Relaxed structures: amorphous Fe63B15Nb14Cu8

A learned potential made each cell by melting and quenching, and DFT then relaxed it at 0 K.

A cell of the glass, with its volume free (B14Cu8Fe62Nb14), relaxed in r2SCAN:
98
Lattice="10.5227 0 0 0 10.5227 0 0 0 10.5227" pbc="T T T"
B 8.091 5.51 0.142
Fe 0.369 9.117 0.098
B 8.808 8.925 0.19
Cu 5.878 2.282 0.264
Fe 9.547 6.976 0.397
Fe 7.01 7.847 0.366
B 0.727 5.747 0.453
Fe 1.613 2.204 0.609
Fe 9.717 4.274 0.973
Fe 4.57 7.46 0.962
Fe 7.591 10.379 1.022
Cu 4.873 10.134 1.093
Fe 10.384 0.655 1.228
Fe 8.47 2.191 1.257
Fe 2.471 10.499 1.377
Fe 7.095 4.202 1.519
Fe 4.642 4.523 1.57
Nb 1.761 7.533 1.562
Fe 3.886 2.043 1.875
Nb 2.048 4.381 1.874
B 5.907 6.223 2.052
Fe 7.919 6.344 2.112
Nb 9.224 8.587 2.461
Fe 6.233 0.988 2.635
B 5.596 2.992 2.586
Fe 10.429 6.013 2.564
Nb 6.006 8.599 2.772
Fe 0.96 9.75 2.857
Fe 10.309 3.118 3.051
Fe 4.164 6.406 3.225
B 7.642 10.1 3.169
Fe 9.162 0.875 3.288
Nb 1.768 1.57 3.545
Fe 7.6 2.728 3.55
Fe 2.888 8.429 3.622
Fe 4.148 0.087 3.689
Fe 6.145 4.648 3.653
Fe 8.694 4.805 3.696
B 0.672 7.787 3.699
Fe 3.699 4.026 3.826
Fe 1.779 5.984 4.072
B 1.569 3.858 4.173
Fe 6.758 6.793 4.332
Cu 5.159 2.207 4.528
Fe 9.418 7.024 4.726
Fe 7.857 8.917 4.902
Nb 10.381 9.828 5.008
Fe 7.31 0.646 5.051
Fe 5.14 8.766 5.204
Fe 10.499 4.786 5.345
Cu 9.466 2.253 5.485
B 1.033 2.813 5.454
Fe 3.601 6.611 5.529
Fe 5.18 4.661 5.782
Fe 7.742 5.264 5.843
Fe 1.171 7.496 5.773
Nb 2.773 9.711 5.755
Cu 3.188 1.783 5.866
Fe 6.985 2.931 5.925
Fe 2.697 4.179 6.05
B 7.905 7.284 6.267
Fe 5.349 0.436 6.469
Fe 5.789 7.013 6.646
B 9.185 8.458 6.592
Fe 0.927 1.108 6.734
Fe 8.861 0.1 6.948
Fe 9.823 6.432 7.109
Fe 7.024 9.101 7.252
Fe 0.677 3.638 7.358
Cu 8.824 3.855 7.395
B 4.785 9.105 7.443
Fe 1.709 5.854 7.48
Fe 3.198 7.782 7.576
Nb 0.692 9.149 7.769
Fe 3.35 0.176 7.916
Nb 4.765 2.529 7.946
Fe 6.41 4.279 7.864
Fe 4.29 5.445 7.851
Fe 7.41 1.769 7.996
B 2.748 4.195 8.242
Fe 2.186 2.258 8.494
Nb 7.536 6.313 8.489
Fe 9.091 8.155 8.769
Cu 5.277 7.678 9.028
Fe 9.813 5.242 9.213
Nb 5.971 10.361 9.237
Fe 0.885 7.125 9.331
Nb 9.966 2.373 9.354
Cu 9.002 10.504 9.416
Fe 1.201 0.442 9.505
Fe 7.778 3.652 9.723
Fe 1.29 4.197 9.761
Nb 3.037 9.026 9.83
B 7.662 1.458 10.014
Nb 3.125 6.06 9.965
Fe 3.698 1.126 10.086
Fe 3.645 3.513 10.149
Fe 5.839 5.423 10.266

A cell of the glass, with its volume free (B16Cu8Fe64Nb14), relaxed in r2SCAN:
102
Lattice="10.6124 0 0 0 10.6124 0 0 0 10.6124" pbc="T T T"
Fe 5.054 7.336 0.255
Fe 8.056 2.077 0.549
Cu 10.52 2.326 0.5
Fe 2.462 1.686 0.577
Fe 0.778 4.906 0.62
Fe 7.417 10.192 0.554
Fe 5.664 1.522 0.785
B 2.602 3.845 0.779
Fe 9.334 6.55 0.798
Fe 4.624 5.009 1.138
Fe 2.582 7.219 1.192
Fe 7.133 7.871 1.35
Fe 9.522 0.114 1.44
Cu 8.827 4.198 1.435
B 8.987 8.637 1.406
B 3.989 8.796 1.42
Fe 0.358 8.707 1.678
B 0.645 6.589 1.836
Fe 6.867 5.626 1.874
Cu 3.862 0.233 2.012
Fe 3.988 2.925 2.049
Fe 1.133 0.483 2.224
Fe 6.628 3.237 2.34
Fe 1.323 2.993 2.483
Fe 2.501 5.165 2.542
Fe 4.61 7.095 2.492
Fe 5.736 9.446 2.46
Cu 7.29 0.94 2.617
Cu 9.51 2.261 2.897
Fe 10.506 4.94 2.933
Fe 2.448 9.015 2.931
B 2.768 1.547 2.996
Fe 8.155 9.381 3.04
Nb 9.261 7.064 3.327
Fe 1.271 6.976 3.844
Nb 5.029 4.711 3.86
Nb 6.457 7.418 4.119
Nb 5.065 1.744 4.156
Nb 8.074 4.475 4.209
Nb 10.355 9.934 4.171
Fe 2.897 3.076 4.316
B 1.34 4.349 4.256
B 10.317 3.561 4.498
Cu 3.676 7.154 4.614
Fe 7.701 2.061 4.718
Fe 6.851 10.304 4.693
Fe 2.054 0.743 4.762
Nb 4.249 9.796 4.904
Fe 10.332 1.654 5.299
Fe 1.794 8.938 5.307
Fe 8.335 8.636 5.367
Fe 0.059 5.413 5.478
Fe 2.751 5.198 5.64
B 4.255 3.607 5.777
Fe 10.334 7.668 5.887
Cu 8.215 6.267 6.004
B 1.671 6.98 5.971
Fe 6.225 3.121 6.418
Fe 5.861 8.603 6.365
Fe 3.714 1.583 6.47
Nb 1.453 3.059 6.485
Nb 5.421 5.691 6.521
Fe 5.998 0.718 6.574
Fe 9.168 3.678 6.602
B 7.47 9.855 6.703
Fe 8.49 1.126 6.751
B 2.818 10.077 6.778
Fe 3.463 7.836 6.888
Fe 0.961 0.36 7.011
Fe 1.21 8.412 7.583
Nb 9.59 9.534 7.611
Fe 3.661 3.895 7.839
Nb 1.344 5.638 7.933
Fe 7.619 7.926 7.873
Fe 7.462 4.945 7.955
B 3.691 6.1 8.091
Fe 9.536 6.537 8.108
Fe 10.35 2.115 8.235
Fe 4.373 10.029 8.165
B 5.782 3.716 8.409
Fe 7.59 2.458 8.542
Fe 5.362 7.755 8.545
B 2.281 9.825 8.489
Fe 2.667 1.317 8.599
Fe 5.28 1.712 8.556
Fe 6.884 10.191 8.641
Fe 5.212 5.434 9.286
Fe 3.095 7.809 9.279
Fe 8.871 0.666 9.49
Fe 1.595 3.32 9.47
Nb 9.485 4.408 9.49
Cu 7.41 6.415 9.923
B 6.807 8.453 9.894
Nb 0.673 7.377 10.049
Fe 8.893 8.613 9.995
Nb 0.538 10.559 9.955
B 4.087 0.851 10.058
Fe 4.186 3.144 10.086
Fe 2.917 5.469 10.077
Fe 6.712 3.908 10.376
Fe 5.178 9.722 10.511
Fe 2.783 9.802 10.604

A cell of the glass, with its volume free (B14Cu8Fe62Nb14), relaxed in r2SCAN:
98
Lattice="10.5051 0 0 0 10.5051 0 0 0 10.5051" pbc="T T T"
Fe 9.281 8.716 0.017
Fe 2.259 0.212 0.242
Fe 8.646 5.013 0.259
Fe 5.025 7.797 0.308
Fe 4.8 3.506 0.376
Fe 2.447 5.919 0.444
Fe 10.235 6.692 0.827
Fe 10.337 0.199 0.933
Fe 4.039 1.44 1.215
Nb 7.468 7.23 1.244
Fe 1.285 8.459 1.237
B 5.587 10.198 1.195
Fe 0.427 4.377 1.314
Fe 1.304 2.067 1.446
B 3.168 7.569 1.573
Fe 7.735 10.285 1.685
Fe 6.58 1.855 1.786
Fe 2.836 3.892 1.778
Fe 3.594 9.568 1.778
Nb 9.04 2.583 1.937
Fe 6.932 4.488 1.916
Nb 4.606 5.835 2.085
Fe 9.581 8.555 2.452
Fe 5.375 8.422 2.713
B 9.548 0.254 2.83
Cu 4.907 3.236 2.813
Fe 9.036 5.498 2.756
Nb 1.449 6.148 2.776
B 1.406 3.515 3.223
Fe 5.169 0.438 3.347
Nb 1.349 10.079 3.262
Fe 2.813 1.798 3.436
Fe 7.04 6.934 3.723
Fe 3.149 7.751 3.707
B 6.279 2.011 3.839
Fe 0.152 1.87 3.914
Fe 7.557 3.492 3.939
Cu 7.33 9.439 3.959
B 3.612 9.771 3.997
Fe 8.266 1.157 4.176
Fe 3.121 4.701 4.182
B 4.897 6.866 4.17
Cu 5.768 5.017 4.349
Cu 10.005 7.128 4.428
Fe 0.015 4.461 4.495
Fe 9.759 9.723 4.658
Fe 4.622 2.92 5.085
Fe 8.231 5.402 5.198
Cu 1.621 6.6 5.361
Cu 1.817 2.993 5.493
Nb 5.288 8.745 5.49
Fe 2.269 9.006 5.549
Fe 6.258 1.168 5.633
Fe 8.142 7.919 5.691
Nb 3.464 0.751 5.936
Nb 8.799 2.871 6.022
Nb 0.506 0.745 6.315
Nb 4.231 5.91 6.273
Fe 6.395 3.841 6.434
Fe 0.177 8.539 6.59
Nb 8.079 10.325 6.692
Fe 6.671 6.34 6.824
Nb 9.857 5.982 6.964
B 5.098 2.115 7.091
Fe 3.529 3.465 7.181
B 3.741 9.265 7.175
Fe 1.87 5.192 7.274
Fe 2.601 7.558 7.45
B 6.784 8.449 7.368
B 2.088 1.877 7.619
Fe 0.44 3.383 7.657
Fe 5.403 10.44 7.651
Fe 6.944 1.897 8.014
Fe 8.764 8.05 7.97
Fe 2.037 9.974 8.136
Fe 9.247 1.826 8.167
Fe 4.929 7.95 8.236
Fe 8.194 4.422 8.307
Cu 9.949 10.025 8.548
Fe 5.438 3.774 8.575
Fe 3.82 1.541 8.771
Fe 4.043 5.805 9.002
B 2.024 6.226 8.989
Fe 0.492 7.678 9.009
Fe 7.124 6.914 9.081
Fe 0.875 1.298 9.234
Fe 0.245 5.198 9.398
B 9.147 6.598 9.412
Nb 6.917 9.443 9.548
Nb 2.335 3.502 9.63
Fe 2.758 8.155 9.903
B 0.878 9.5 9.947
Fe 4.356 9.976 9.885
Fe 5.893 1.264 10.085
Fe 9.977 3.007 10.066
Fe 8.449 0.926 10.186
Fe 7.326 3.153 10.233
Cu 6.077 5.395 10.364

A cell of the glass, with its volume free (B16Cu8Fe64Nb14), relaxed in r2SCAN:
102
Lattice="10.6094 0 0 0 10.6094 0 0 0 10.6094" pbc="T T T"
Fe 3.871 2.434 0.033
Fe 8.851 1.738 0.057
Fe 10.233 7.055 0.348
Fe 2.756 8.136 0.445
B 1.795 1.789 0.569
Fe 6.527 2.861 0.696
Fe 0.083 3.012 0.721
B 1.566 6.143 0.926
Fe 7.971 6.999 0.89
Fe 9.406 9.471 0.889
Fe 2.149 3.947 1.299
Fe 1.329 10.347 1.313
B 3.153 0.971 1.438
Fe 4.656 4.384 1.387
Nb 5.225 7.28 1.353
Cu 5.329 0.931 1.497
Fe 6.874 5.08 1.733
Cu 9.585 5.167 1.679
Fe 8.467 3.147 2.012
Fe 7.277 9.042 1.974
Fe 3.887 9.645 2.044
Fe 7.746 0.763 2.089
Fe 10.163 1.177 2.121
B 3.727 2.595 2.109
Fe 0.986 8.111 2.066
Fe 3.14 6.014 2.215
Fe 1.744 1.902 2.77
Fe 9.366 7.337 2.766
Fe 0.983 5.891 3.012
B 7.09 6.848 2.97
Nb 5.943 2.946 3.303
Fe 9.773 9.796 3.382
Nb 0.062 3.589 3.525
Fe 3.914 1.138 3.563
Fe 5.23 5.799 3.567
Cu 3.078 7.866 3.601
Fe 5.767 8.344 3.658
Cu 1.795 10.04 3.75
Fe 6.121 0.168 3.783
B 7.749 9.644 3.922
Fe 8.531 1.875 3.987
Nb 3.174 3.88 3.952
Nb 8.005 4.892 4.15
Fe 0.615 7.822 4.463
Fe 0.219 1.323 4.656
B 6.746 6.82 4.815
Fe 4.14 9.676 4.753
Fe 8.788 8.065 4.941
B 4.566 2.659 5.327
Cu 10.254 5.653 5.328
Fe 6.888 2.487 5.548
Nb 2.439 6.037 5.481
Cu 4.707 7.358 5.621
Fe 0.275 9.815 5.742
Nb 2.633 1.075 5.775
Fe 6.628 8.957 5.812
Nb 8.401 0.241 5.915
Fe 5.338 0.713 5.936
Fe 9.344 3.082 5.976
Nb 5.688 4.82 6.005
Fe 2.404 8.577 6.012
Nb 1.094 3.539 6.371
Fe 8.059 6.367 6.444
B 5.276 2.641 6.917
Fe 0.035 7.578 6.929
Fe 3.433 3.745 6.987
B 8.414 8.362 6.968
Fe 0.219 1.275 7.158
Nb 4.456 9.47 7.482
Fe 7.668 3.432 7.564
Cu 4.081 6.154 7.659
Fe 6.31 7.362 7.723
Fe 9.627 5.242 7.817
Fe 1.67 10.14 7.833
Fe 9.826 9.676 7.873
Fe 6.256 1.177 7.993
Cu 1.615 5.465 7.973
B 7.218 5.414 8.1
Fe 7.327 9.67 8.165
Fe 8.664 1.264 8.295
Fe 3.877 1.509 8.252
Fe 2.299 7.83 8.347
Fe 10.206 3.063 8.691
Nb 5.422 3.842 8.907
B 0.12 6.781 8.88
Fe 8.617 7.254 8.932
Fe 1.964 2.908 9.255
B 7.21 2.346 9.424
Fe 4.518 7.889 9.454
B 8.972 10.238 9.624
Fe 0.289 0.826 9.764
Fe 0.549 8.9 9.762
B 5.551 1.626 9.854
Fe 6.171 6.097 9.852
Fe 2.636 0.165 9.952
B 1.457 6.861 9.965
Nb 8.303 4.468 10.055
Fe 0.489 4.933 10.092
Nb 3.306 5.44 10.061
Fe 6.799 8.507 10.144
Fe 4.882 10.148 10.105
Fe 7.138 0.282 10.389
